Relaxed point defects in LiInSn (F-43m)

Each is one defect in a periodic cell, named by the atoms that it adds and removes. Nearby atoms may have rearranged, and its site needn't be the most stable one. Unless it was free, the lattice is the bulk crystal's, which may come from another functional.

One In vacancy (In15Li16Sn16), relaxed in r2SCAN:
47
Lattice="-6.7222 6.7222 -6.7222 6.7222 6.7222 -6.7222 6.7222 -6.7222 -6.7222" pbc="T T T"
Sn 5.059 5.059 -18.501
Sn 8.385 5.056 -15.107
Sn 5.056 8.385 -15.107
Li 3.361 3.361 -13.491
In 3.315 0.058 -13.387
In 0.058 3.315 -13.387
In 6.664 3.407 -13.387
In 3.407 6.664 -13.387
Li 0.107 0.107 -13.338
Li 6.615 6.615 -13.338
Sn 8.388 1.663 -11.782
Sn 1.663 8.388 -11.782
Sn 1.874 1.874 -11.57
Sn 4.848 4.848 -11.57
Li 3.361 -0.046 -10.083
Li 10.083 0 -10.083
In 0.058 0.058 -10.129
Li -0.046 3.361 -10.083
Li 6.768 3.361 -10.083
In 6.664 6.664 -10.129
Li 3.361 6.768 -10.083
Li 0 10.083 -10.083
In 6.664 0.058 -10.037
In 0.058 6.664 -10.037
Sn 4.848 1.874 -8.596
Sn 1.874 4.848 -8.596
Sn 5.059 -5.056 -8.385
Sn 8.385 -1.663 -8.388
Sn -5.056 5.059 -8.385
Sn -1.663 8.385 -8.388
In 3.407 0.058 -6.78
Li 6.615 0.107 -6.829
In 6.664 3.315 -6.78
In 0.058 3.407 -6.78
Li 0.107 6.615 -6.829
In 3.315 6.664 -6.78
Li 3.361 -3.361 -6.722
Li -3.361 3.361 -6.722
Li 3.361 3.361 -6.676
Sn 5.056 -1.663 -5.059
Sn 1.663 1.663 -5.056
Sn -1.663 5.056 -5.059
In 3.361 -3.361 -3.361
Li 3.361 0 -3.361
In -3.361 3.361 -3.361
Li 0 3.361 -3.361
In 3.361 3.361 -3.361
